Relaxed point defects in GaAlSb2 (P-4m2)

Each is one defect in a periodic cell, named by the atoms that it adds and removes. Nearby atoms may have rearranged, and its site needn't be the most stable one. Unless it was free, the lattice is the bulk crystal's, which may come from another functional.

One Al vacancy (Al15Ga16Sb32), relaxed in r2SCAN+rVV10:
63
Lattice="-8.6755 -8.6755 0 8.6755 -8.6755 0 0 26.0266 12.2572" pbc="T T T"
Ga -0.002 -8.685 0.008
Ga 4.34 -8.685 0.008
Ga -0.002 -4.328 0.008
Ga 4.34 -4.328 0.008
Ga 0.01 -13.099 0.068
Ga -4.348 -8.59 0.068
Ga -4.348 -4.424 0.068
Ga 0.01 0.086 0.068
Sb 0.011 -10.866 1.529
Sb -0.03 -6.507 1.528
Sb 4.368 -6.507 1.528
Sb -4.349 -2.19 1.529
Sb 0.011 -2.147 1.529
Sb 4.326 -2.147 1.529
Sb -4.614 -6.507 1.696
Sb 0.276 2.169 1.696
Al -2.273 -6.507 3.024
Al -2.065 2.169 3.024
Al 2.169 -6.507 3.064
Al -6.507 -2.273 3.104
Al -2.169 -2.169 3.064
Al 6.507 -2.169 3.064
Al 2.169 -2.065 3.104
Sb 2.169 0.276 4.433
Sb 2.169 4.061 4.433
Sb -2.19 -4.349 4.6
Sb 2.169 -4.308 4.601
Sb -6.507 -0.03 4.601
Sb -2.147 0.011 4.6
Sb 6.485 0.011 4.6
Sb -2.147 4.326 4.6
Ga -0.01 -4.336 6.121
Ga -4.328 -0.002 6.121
Ga 0.086 0.01 6.06
Ga 4.252 0.01 6.06
Ga -4.328 4.34 6.121
Ga 0.086 4.327 6.06
Ga 4.252 4.327 6.06
Ga -0.01 8.674 6.121
Sb -0.001 2.169 7.627
Sb -4.345 6.523 7.636
Sb 0.007 6.49 7.636
Sb 4.331 6.49 7.636
Sb -4.337 10.844 7.627
Sb 0.007 15.199 7.636
Sb 0.002 10.844 7.653
Sb 4.336 10.844 7.653
Al -2.169 6.507 9.193
Al 2.169 6.517 9.193
Al -6.507 10.844 9.174
Al -2.179 10.844 9.192
Al 2.169 10.844 9.212
Al 6.517 10.844 9.192
Al -2.169 15.182 9.193
Al 2.169 15.172 9.193
Sb -6.507 13.011 10.733
Sb 2.169 17.353 10.733
Sb -2.152 8.683 10.75
Sb 2.169 8.675 10.759
Sb -2.152 13.006 10.75
Sb 2.169 13.014 10.759
Sb 6.49 13.006 10.75
Sb -2.185 17.358 10.75
